Relaxed crystal structures

Ca2Bi4O7I2 (Cmm2), relaxed in r2SCAN+rVV10:
{"group": "Cmm2", "cell": {"a": 8.295, "b": 7.624, "c": 9.778}, "sites": [["Bi", "4d", 0.2819, 0, 0.415], ["Bi", "4e", 0, 0.2498, 0.0945], ["Ca", "4d", 0.2496, 0, 0.8747], ["O", "2a", 0, 0, -0.0265], ["O", "2b", 0, 0.5, 0.9826], ["O", "4c", 0.25, 0.25, -0.005], ["O", "2b", 0, 0.5, 0.3145], ["O", "4c", 0.25, 0.25, 0.3099], ["I", "4e", 0, 0.2505, 0.6571]]}

Ca2Bi4O7I2 (Cm), relaxed in r2SCAN+rVV10:
{"group": "Cm", "cell": {"a": 7.605, "b": 8.287, "c": 9.78, "beta": 92.41}, "sites": [["Ca", "4b", 0, 0.2505, 0], ["Bi", "2a", 0.2404, 0, 0.7813], ["Bi", "2a", 0.7432, 0, 0.7784], ["Bi", "4b", 0.0226, 0.2805, 0.4617], ["O", "2a", 0.4917, 0, 0.8924], ["O", "2a", 0.4964, 0, 0.558], ["O", "2a", 0.9978, 0, 0.9012], ["O", "4b", 0.243, 0.2476, 0.8787], ["O", "4b", 0.2864, 0.2775, 0.5666], ["I", "2a", 0.2616, 0, 0.2218], ["I", "2a", 0.7603, 0, 0.2137]]}

BiCdO2I (I4mm), relaxed in r2SCAN:
{"group": "I4mm", "cell": {"a": 3.968, "c": 13.258}, "sites": [["Bi", "2a", 0, 0, 0.329], ["Cd", "2a", 0, 0, 0.666], ["O", "4b", 0, 0.5, 0.251], ["I", "2a", 0, 0, 0.0192]]}

BiCdO2I (Cc), relaxed in r2SCAN+rVV10:
{"group": "Cc", "cell": {"a": 14.254, "b": 4.061, "c": 7.666, "beta": 105.47}, "sites": [["Bi", "4a", 0, 0.0023, 0], ["Cd", "4a", 0.159, 0.4996, 0.8287], ["O", "4a", 0.0811, 0.001, 0.29], ["O", "4a", 0.0676, 0.4939, 0.5334], ["I", "4a", 0.3012, 0.1721, 0.1489]]}

CaBiO2I (P21/m), relaxed in r2SCAN+rVV10:
{"group": "P2_1/m", "cell": {"a": 7.864, "b": 4.115, "c": 7.284, "beta": 105.88}, "sites": [["Bi", "2e", 0.9127, 0.25, 0.1577], ["Ca", "2e", 0.4108, 0.25, 0.1465], ["O", "2e", 0.8947, 0.75, 0.0198], ["O", "2e", 0.6404, 0.25, 1.0069], ["I", "2e", 0.2679, 0.75, 0.4518]]}

CaBiO2I (Amm2), relaxed in r2SCAN+rVV10:
{"group": "Amm2", "cell": {"a": 4.071, "b": 3.979, "c": 13.833}, "sites": [["Bi", "2a", 0, 0, 0.0714], ["Ca", "2b", 0.5, 0, 0.4201], ["O", "2b", 0.5, 0, 0.0013], ["O", "2a", 0, 0, 0.4936], ["I", "2b", 0.5, 0, 0.7373]]}
